Relaxed crystal structures

Nb2AsN (P63/mmc), relaxed in r2SCAN:
{"group": "P6_3/mmc", "cell": {"a": 3.358, "c": 11.655}, "sites": [["Nb", "4f", "1/3", "2/3", 0.0899], ["As", "2d", "1/3", "2/3", 0.75], ["N", "2a", 0, 0, 0]]}

Nb4N3 (P-3m1), relaxed in PBEsol:
{"group": "P-3m1", "cell": {"a": 2.956, "c": 10.924}, "sites": [["N", "1a", 0, 0, 0], ["Nb", "2d", "1/3", "2/3", 0.1257], ["N", "2c", 0, 0, 0.2548], ["Nb", "2d", "1/3", "2/3", 0.3854]]}

Nb3N4 (I-4m2), relaxed in r2SCAN:
{"group": "I-4m2", "cell": {"a": 2.969, "c": 17.285}, "sites": [["Nb", "2a", 0, 0, 0], ["Nb", "4e", 0, 0, 0.3313], ["N", "2b", 0, 0, 0.5], ["N", "4e", 0, 0, 0.1256], ["N", "2c", 0, 0.5, 0.25]]}

Nb3N4 (Amm2), relaxed in PBEsol:
{"group": "Amm2", "cell": {"a": 2.904, "b": 2.979, "c": 16.616}, "sites": [["Nb", "2a", 0, 0, 0], ["Nb", "2a", 0, 0, 0.3414], ["Nb", "2b", 0.5, 0, 0.6678], ["N", "2a", 0, 0, 0.133], ["N", "2a", 0, 0, 0.758], ["N", "2b", 0.5, 0, 0.5335], ["N", "2b", 0.5, 0, 0.8963]]}

NbAs (P42mc), relaxed in PBEsol:
{"group": "P4_2mc", "cell": {"a": 3.438, "c": 11.608}, "sites": [["Nb", "2a", 0, 0, 0], ["Nb", "2c", 0, 0.5, 0.7486], ["As", "2b", 0.5, 0.5, 0.4178], ["As", "2c", 0, 0.5, 0.1683]]}

Nb2VN3 (P-6m2), relaxed in r2SCAN:
{"group": "P-6m2", "cell": {"a": 2.892, "c": 8.391}, "sites": [["V", "1a", 0, 0, 0], ["Nb", "2g", 0, 0, 0.3271], ["N", "2h", "1/3", "2/3", 0.1541], ["N", "1d", "1/3", "2/3", 0.5]]}
